Relaxed surfaces of Y2IrSi (Amm2)

Miller indices refer to the conventional cell with roughly a = 4.0 Å, b = 4.2 Å, c = 10.6 Å. A slab's termination, or an adsorbate's site, needn't be the most stable one. Unless it was free, the lattice is the bulk crystal's, which may come from another functional.

A (001) slab (3 Ir, 3 Si and 6 Y atoms), relaxed in r2SCAN with the first 4 atoms held:
12
Lattice="3.9381 0 0 0 4.201 0 0 0 28.9354" pbc="T T F"
Y 0 2.1 12.966
Si 1.969 0 13.794
Ir 0 0 15.279
Y 1.969 2.1 15.97
Y 0 0 7.771
Si 1.969 2.1 8.437
Ir 0 2.1 9.925
Y 1.969 0 10.658
Y 0 0 18.31
Si 1.969 2.1 19.126
Ir 0 2.1 20.526
Y 1.969 0 21.296
